Relaxed surfaces of Cs4GeTe4 (P-43n)

Miller indices refer to the conventional cell with roughly a = 15.1 Å. A slab's termination, or an adsorbate's site, needn't be the most stable one. Unless it was free, the lattice is the bulk crystal's, which may come from another functional.

A (100) slab (32 Cs, 8 Ge and 32 Te atoms), relaxed in r2SCAN+rVV10 with the first 27 atoms held:
72
Lattice="15.1471 0 0 0 15.1471 0 0 0 30.1114" pbc="T T F"
Cs 5.315 2.02 13.328
Cs 9.832 13.127 13.328
Te 5.202 5.94 13.425
Te 9.945 9.207 13.425
Te 1.496 1.496 13.473
Te 13.651 13.651 13.473
Te 12.776 6.126 13.61
Te 2.371 9.021 13.61
Cs 1.351 5.315 13.997
Cs 13.796 9.832 13.997
Cs 12.888 2.259 14.236
Cs 8.925 5.553 14.235
Cs 6.223 9.594 14.235
Cs 2.259 12.888 14.236
Te 9.021 1.633 14.348
Te 6.126 13.514 14.348
Ge 7.574 0 15.764
Te 5.94 1.448 17.179
Te 9.207 13.699 17.179
Cs 2.02 1.351 17.292
Cs 5.314 5.314 17.291
Cs 9.833 9.833 17.291
Cs 13.127 13.796 17.292
Cs 12.889 6.223 17.53
Cs 2.258 8.925 17.53
Te 1.448 5.202 17.917
Te 13.699 9.945 17.917
Ge 7.574 0 7.963
Te 6.195 1.571 9.502
Te 8.952 13.576 9.502
Cs 2.319 2.18 9.732
Cs 6.166 5.517 9.711
Cs 8.981 9.63 9.711
Cs 12.828 12.968 9.732
Cs 13.738 5.371 9.975
Cs 1.409 9.776 9.975
Te 2.364 6.1 10.36
Te 12.783 9.047 10.36
Te 13.674 1.515 10.457
Te 9.916 5.976 10.525
Te 5.231 9.171 10.525
Te 1.473 13.632 10.457
Cs 9.852 2.046 10.687
Cs 5.295 13.101 10.687
Ge 0 0 11.964
Ge 3.787 7.565 11.972
Ge 11.36 7.582 11.972
Te 13.464 2.371 18.038
Te 1.683 12.776 18.038
Te 9.005 6.008 18.077
Te 6.142 9.139 18.077
Cs 9.543 2.192 18.253
Cs 5.604 12.955 18.253
Ge 15.072 3.779 19.519
Ge 0.075 11.368 19.519
Ge 7.574 7.574 19.576
Cs 5.346 2.443 20.833
Cs 9.801 12.704 20.833
Te 1.459 2.315 21.012
Te 13.688 12.832 21.012
Te 13.572 5.176 21.133
Te 5.962 6.227 21.097
Te 9.185 8.92 21.097
Te 1.575 9.971 21.133
Cs 2.121 6.166 21.559
Cs 13.026 8.981 21.559
Cs 12.919 1.347 21.696
Cs 2.229 13.8 21.696
Cs 9.559 5.054 21.757
Cs 5.588 10.093 21.757
Te 8.619 0.942 21.878
Te 6.528 14.205 21.878

A (110) slab (32 Cs, 8 Ge and 32 Te atoms), relaxed in r2SCAN+rVV10 with the first 18 atoms held:
72
Lattice="15.1471 0 0 0 21.4212 0 0 0 27.0906" pbc="T T F"
Te 6.126 13.542 13.023
Te 13.699 18.59 13.023
Cs 2.258 2.384 13.072
Cs 9.832 8.327 13.072
Ge 7.574 0 13.545
Te 6.077 2.116 13.545
Cs 9.833 3.195 13.545
Cs 2.259 7.515 13.545
Te 13.651 8.595 13.545
Ge 0 10.711 13.545
Te 13.651 12.827 13.545
Cs 2.259 13.906 13.545
Cs 9.833 18.226 13.545
Te 6.077 19.305 13.545
Cs 9.832 13.094 14.018
Cs 2.258 19.037 14.018
Te 13.699 2.831 14.067
Te 6.126 7.879 14.067
Cs 0.969 5.165 7.075
Te 12.925 3.652 8.425
Cs 9.452 2.538 8.537
Te 6.147 13.56 8.778
Te 13.657 18.591 8.781
Cs 2.457 13.551 9.013
Cs 9.988 18.435 9.016
Ge 12.007 5.957 9.109
Te 3.115 3.848 9.666
Te 2.923 6.633 9.901
Te 9.811 5.631 10.377
Cs 12.766 10.471 10.423
Cs 5.057 0.259 10.466
Te 9.093 11.309 10.769
Ge 7.646 13.441 10.85
Cs 13.09 15.441 10.823
Cs 5.49 16.679 10.848
Ge 0.056 18.659 10.83
Te 1.499 20.795 10.758
Cs 13.088 0.456 11.025
Cs 5.454 10.229 11.015
Te 1.619 16.567 10.982
Te 9.196 15.537 11.11
Cs 6.183 5.301 11.316
Te 8.978 21.4 11.31
Te 1.474 10.703 11.419
Cs 14.848 5.317 11.479
Cs 7.274 16.028 15.611
Te 9.048 21.414 15.672
Te 1.405 10.689 15.78
Cs 13.757 16.011 15.775
Te 1.623 4.826 15.981
Te 9.193 5.856 16.108
Cs 5.515 11.167 16.065
Cs 13.027 20.94 16.076
Ge 0.073 2.73 16.241
Cs 13.064 5.968 16.243
Te 1.519 0.598 16.322
Cs 5.517 4.73 16.268
Ge 7.63 7.949 16.26
Te 9.072 10.084 16.333
Cs 12.63 10.969 16.624
Te 2.238 16.342 16.713
Cs 5.193 21.181 16.668
Te 10.497 17.344 17.19
Te 10.689 14.558 17.424
Ge 4.434 16.667 17.981
Cs 10.03 2.84 18.077
Cs 2.415 7.725 18.074
Te 13.72 2.85 18.312
Te 6.083 7.88 18.309
Cs 1.879 13.248 18.553
Te 5.351 14.362 18.666
Cs 8.542 15.875 20.016

A (100) slab (32 Cs, 8 Ge and 32 Te atoms), relaxed in r2SCAN+rVV10 with the first 38 atoms held:
72
Lattice="15.1471 0 0 0 15.1471 0 0 0 32.4353" pbc="T T F"
Cs 12.889 6.223 12.392
Cs 2.258 8.925 12.392
Te 1.448 5.202 12.779
Te 13.699 9.945 12.779
Te 9.07 6.077 12.916
Te 6.077 9.07 12.916
Te 13.514 2.371 12.965
Te 1.633 12.776 12.965
Cs 9.594 2.258 13.062
Cs 5.553 12.889 13.062
Ge 0 3.787 14.413
Ge 7.574 7.574 14.413
Ge 0 11.36 14.413
Cs 5.553 2.258 15.764
Cs 9.594 12.889 15.764
Te 1.633 2.371 15.86
Te 6.077 6.077 15.909
Te 9.07 9.07 15.909
Te 13.514 12.776 15.86
Te 13.699 5.202 16.046
Te 1.448 9.945 16.046
Cs 2.258 6.223 16.433
Cs 12.889 8.925 16.433
Cs 13.127 1.351 16.671
Cs 9.833 5.314 16.672
Cs 5.314 9.833 16.672
Cs 2.02 13.796 16.671
Te 9.207 1.448 16.784
Te 5.94 13.699 16.784
Ge 7.574 0 18.199
Te 6.126 1.633 19.615
Te 9.021 13.514 19.615
Cs 2.259 2.259 19.727
Cs 6.223 5.553 19.728
Cs 8.925 9.594 19.728
Cs 12.888 12.888 19.727
Cs 13.796 5.315 19.966
Cs 1.351 9.832 19.966
Cs 5.507 1.924 8.263
Cs 9.64 13.223 8.263
Te 9.046 1.59 9.162
Te 6.101 13.557 9.162
Ge 7.574 0 10.581
Te 5.933 1.466 12.014
Te 9.214 13.681 12.014
Cs 2.01 1.335 12.235
Cs 13.137 13.812 12.235
Cs 5.393 5.305 12.258
Cs 9.754 9.842 12.258
Te 2.394 6.199 20.349
Te 12.753 8.948 20.349
Te 13.67 1.512 20.482
Te 9.948 5.823 20.523
Te 5.199 9.324 20.523
Te 1.478 13.635 20.482
Cs 9.853 1.915 20.558
Cs 5.294 13.232 20.558
Ge 0 0 22.001
Ge 11.341 7.48 21.978
Ge 3.806 7.667 21.978
Te 5.254 6.074 23.415
Te 9.893 9.073 23.415
Te 1.562 1.458 23.474
Te 13.585 13.689 23.474
Te 12.773 6.04 23.627
Te 2.374 9.107 23.627
Cs 1.524 5.332 23.932
Cs 13.623 9.815 23.932
Cs 13.104 2.235 24.149
Cs 8.904 5.57 24.119
Cs 6.244 9.577 24.119
Cs 2.043 12.912 24.149

A (210) slab (64 Cs, 16 Ge and 64 Te atoms), relaxed in r2SCAN+rVV10 with the first 102 atoms held:
144
Lattice="15.1471 0 0 0 33.8698 0 0 0 34.3749" pbc="T T F"
Te 9.945 24.274 12.5
Te 1.496 7.443 12.601
Te 2.371 24.522 12.583
Te 13.699 33.004 12.612
Te 13.514 15.903 12.694
Ge 7.574 10.161 12.915
Te 9.07 29.814 13.229
Cs 12.889 29.28 13.333
Cs 9.832 4.662 13.405
Cs 13.127 12.132 13.44
Cs 1.351 20.892 13.492
Cs 2.259 3.743 13.598
Te 9.207 12.075 13.577
Cs 5.553 13.35 13.845
Cs 8.925 20.785 13.811
Te 5.202 21.683 13.795
Te 13.651 4.766 13.939
Te 1.633 13.313 13.989
Te 12.776 21.601 14.043
Te 1.448 30.082 14.072
Te 6.126 3.923 14.208
Cs 5.314 29.472 14.252
Ge 0 6.774 14.608
Ge 0 15.241 14.608
Ge 3.787 23.709 14.608
Ge 11.36 23.709 14.608
Ge 0 32.176 14.608
Te 6.126 9.625 15.009
Cs 5.314 17.945 14.964
Te 1.448 17.335 15.144
Te 1.633 0.235 15.227
Te 12.776 25.817 15.173
Te 13.651 8.781 15.277
Cs 5.553 0.198 15.371
Te 5.202 25.734 15.421
Cs 8.925 26.632 15.405
Te 9.207 1.473 15.64
Cs 2.259 9.805 15.619
Cs 1.351 26.526 15.725
Cs 13.127 1.416 15.777
Cs 9.832 8.886 15.811
Cs 12.889 18.138 15.883
Te 9.07 17.604 15.988
Ge 7.574 3.387 16.302
Te 13.514 31.514 16.522
Te 1.496 6.105 16.616
Te 13.699 14.414 16.605
Te 2.371 22.896 16.634
Cs 9.594 31.651 16.579
Te 9.945 23.144 16.716
Cs 5.315 6.469 17.019
Cs 9.833 13.904 16.985
Te 9.021 5.384 17.129
Te 6.077 14.927 17.326
Cs 6.223 22.592 17.425
Cs 13.796 22.912 17.532
Cs 12.888 5.764 17.639
Cs 2.258 14.524 17.69
Te 5.94 31.102 17.76
Cs 2.02 31.246 17.797
Ge 7.574 16.935 17.995
Cs 2.02 2.624 18.194
Te 5.94 2.768 18.23
Cs 2.258 19.346 18.3
Cs 12.888 28.106 18.351
Cs 13.796 10.958 18.459
Cs 6.223 11.278 18.565
Te 6.077 18.942 18.664
Te 9.021 28.486 18.861
Cs 9.833 19.966 19.006
Cs 5.315 27.401 18.971
Te 9.945 10.726 19.274
Cs 9.594 2.218 19.411
Te 2.371 10.974 19.357
Te 13.699 19.456 19.386
Te 1.496 27.765 19.375
Te 13.514 2.355 19.468
Ge 7.574 30.483 19.689
Te 9.07 16.266 20.003
Cs 12.889 15.732 20.107
Cs 9.832 24.984 20.179
Cs 13.127 32.454 20.214
Cs 1.351 7.344 20.266
Cs 2.259 24.065 20.372
Te 9.207 32.397 20.351
Cs 8.925 7.238 20.585
Te 5.202 8.136 20.569
Cs 5.553 33.671 20.619
Te 13.651 25.088 20.713
Te 12.776 8.053 20.817
Te 1.448 16.535 20.846
Te 1.633 33.635 20.763
Cs 5.314 15.925 21.026
Te 6.126 24.245 20.982
Ge 0 1.693 21.382
Ge 3.787 10.161 21.382
Ge 11.36 10.161 21.382
Ge 0 18.628 21.382
Ge 0 27.096 21.382
Te 6.126 29.947 21.782
Te 1.448 3.787 21.918
Te 12.776 12.269 21.947
Cs 5.836 31.362 8.15
Te 9.28 31.045 9.248
Cs 9.363 11.338 9.944
Cs 9.644 27.461 10.315
Te 6.058 28.502 10.499
Te 5.961 10.859 11.017
Ge 7.626 30.472 11.166
Cs 1.765 16.009 11.499
Cs 12.969 7.677 11.729
Te 6.137 32.533 11.737
Cs 2.265 32.729 11.679
Cs 6.08 24.877 11.833
Cs 13.836 24.408 11.857
Te 9.075 8.18 12.043
Cs 5.304 7.228 12.182
Cs 9.879 33.435 12.192
Te 1.669 20.545 22.007
Te 13.621 29.105 22.026
Cs 5.58 20.613 22.057
Te 5.205 12.237 22.17
Cs 9.005 13.056 22.168
Cs 2.169 30.086 22.301
Cs 1.354 12.971 22.391
Cs 13.159 21.685 22.441
Te 9.25 21.755 22.416
Cs 9.784 29.276 22.537
Cs 13.025 4.561 22.598
Ge 7.603 23.667 23.066
Te 13.56 18.008 23.318
Te 13.693 0.932 23.381
Te 2.362 9.416 23.413
Te 1.451 26.43 23.41
Te 9.959 9.533 23.479
Cs 5.291 26.602 23.815
Te 9.066 25.677 23.924
Cs 6.15 9.169 24.08
Cs 13.786 9.453 24.176
Cs 12.917 26.203 24.243
Cs 2.063 1.103 24.326
Cs 1.827 17.848 24.479
Te 5.996 22.971 24.969
Cs 9.408 22.522 26.039

A (211) slab (64 Cs, 16 Ge and 64 Te atoms), relaxed in r2SCAN+rVV10 with the first 74 atoms held:
144
Lattice="21.4212 0 0 0 26.2355 0 0 0 31.724" pbc="T T F"
Cs 15.897 10.435 12.481
Cs 5.524 23.553 12.481
Te 18.245 7.483 13.319
Te 3.177 20.601 13.319
Te 13.887 7.269 13.47
Te 7.534 20.387 13.47
Te 2.655 8.335 13.62
Te 18.766 21.453 13.62
Cs 19.037 1.69 13.809
Ge 2.678 10.931 13.784
Cs 2.384 14.808 13.809
Ge 18.744 24.049 13.784
Cs 7.515 1.304 14.083
Cs 13.906 1.304 14.083
Cs 7.515 14.422 14.083
Cs 13.906 14.422 14.083
Cs 2.384 0.918 14.356
Te 8.056 7.269 14.374
Cs 19.037 14.035 14.356
Te 13.365 20.387 14.374
Cs 0 5.677 14.733
Te 10.711 12.254 14.682
Cs 0 18.795 14.733
Te 10.711 25.372 14.682
Te 0.522 11.642 15.055
Te 4.703 11.893 15.105
Te 20.899 24.76 15.055
Te 16.719 25.011 15.105
Cs 11.184 5.015 15.202
Cs 4.714 5.495 15.154
Cs 10.237 18.133 15.202
Cs 16.708 18.613 15.154
Cs 16.234 5.495 15.974
Te 16.197 11.893 16.008
Cs 5.187 18.613 15.974
Te 5.224 25.011 16.008
Cs 13.04 9.663 16.336
Cs 8.381 22.78 16.336
Cs 19.091 9.388 16.531
Cs 2.33 22.505 16.531
Cs 7.908 10.435 16.609
Cs 13.514 23.553 16.609
Te 7.879 3.963 16.939
Ge 8.033 6.559 16.876
Te 13.542 17.08 16.939
Ge 13.388 19.677 16.876
Te 2.116 3.509 17.201
Te 19.305 3.509 17.201
Te 2.116 16.626 17.201
Te 19.305 16.626 17.201
Cs 2.803 9.388 17.35
Cs 18.618 22.505 17.35
Te 13.542 3.111 17.541
Te 7.879 16.228 17.541
Cs 10.237 1.122 17.954
Te 10.189 7.52 17.97
Cs 11.184 14.24 17.954
Te 11.232 20.638 17.97
Te 6.008 7.483 18.223
Te 15.413 20.601 18.223
Cs 0 0.459 18.422
Cs 16.708 0.918 18.391
Ge 0 4.373 18.422
Te 0 6.964 18.422
Ge 16.066 10.931 18.422
Cs 0 13.577 18.422
Cs 4.714 14.035 18.391
Ge 0 17.49 18.422
Te 0 20.082 18.422
Ge 5.355 24.049 18.422
Te 15.935 8.335 18.524
Te 5.486 21.453 18.524
Cs 5.187 1.69 18.664
Cs 16.234 14.808 18.664
Te 2.681 3.014 8.26
Te 18.74 16.132 8.26
Cs 10.843 0.896 8.697
Cs 10.578 14.014 8.697
Cs 21.045 0.738 9.143
Cs 0.376 13.855 9.143
Cs 5.831 1.036 9.168
Cs 15.59 14.154 9.168
Te 15.95 7.414 9.803
Te 5.472 20.532 9.803
Cs 19.001 5.272 10.231
Cs 2.42 18.389 10.231
Cs 13.188 4.935 10.526
Cs 2.932 6.039 10.508
Cs 8.233 18.052 10.526
Cs 18.489 19.157 10.508
Ge 2.678 2.272 10.728
Ge 18.743 15.39 10.728
Te 18.667 12.775 10.81
Te 2.754 25.892 10.81
Te 8.571 12.175 11.042
Te 12.812 12.177 10.972
Te 8.61 25.295 10.972
Te 12.85 25.293 11.042
Te 2.766 11.804 11.352
Te 18.656 24.922 11.352
Te 0.507 3.266 11.818
Te 20.915 16.384 11.818
Cs 20.874 9.915 11.88
Cs 0.547 23.033 11.88
Te 10.665 2.552 12.099
Te 4.724 3.16 12.059
Te 10.757 15.67 12.099
Te 16.697 16.278 12.059
Ge 16.072 6.542 12.214
Ge 10.7 13.075 12.227
Ge 5.35 19.659 12.214
Ge 10.721 26.192 12.227
Cs 10.769 9.226 12.318
Cs 5.969 9.761 12.269
Cs 10.652 22.344 12.318
Cs 15.452 22.879 12.269
Te 16.235 3.935 12.358
Te 5.186 17.052 12.358
Te 18.247 11.664 19.643
Te 13.93 11.864 19.55
Te 3.174 24.782 19.643
Te 7.491 24.982 19.55
Te 7.974 12.736 19.849
Te 13.448 25.853 19.849
Cs 13.145 6.028 19.901
Cs 8.276 19.146 19.901
Ge 13.422 2.205 19.968
Ge 8 15.323 19.968
Cs 3.052 5.67 20.145
Cs 18.369 18.787 20.145
Cs 18.308 5.564 20.264
Cs 3.113 18.682 20.264
Cs 8.468 5.36 20.404
Cs 12.953 18.477 20.404
Te 0.045 3.475 20.832
Te 21.377 16.593 20.832
Te 11.245 2.981 21.193
Te 10.176 16.099 21.193
Te 15.456 3.151 21.293
Te 5.965 16.269 21.293
Cs 15.969 10.001 21.953
Cs 5.453 23.119 21.953
Cs 13.372 0.83 23.32
Cs 8.049 13.948 23.32
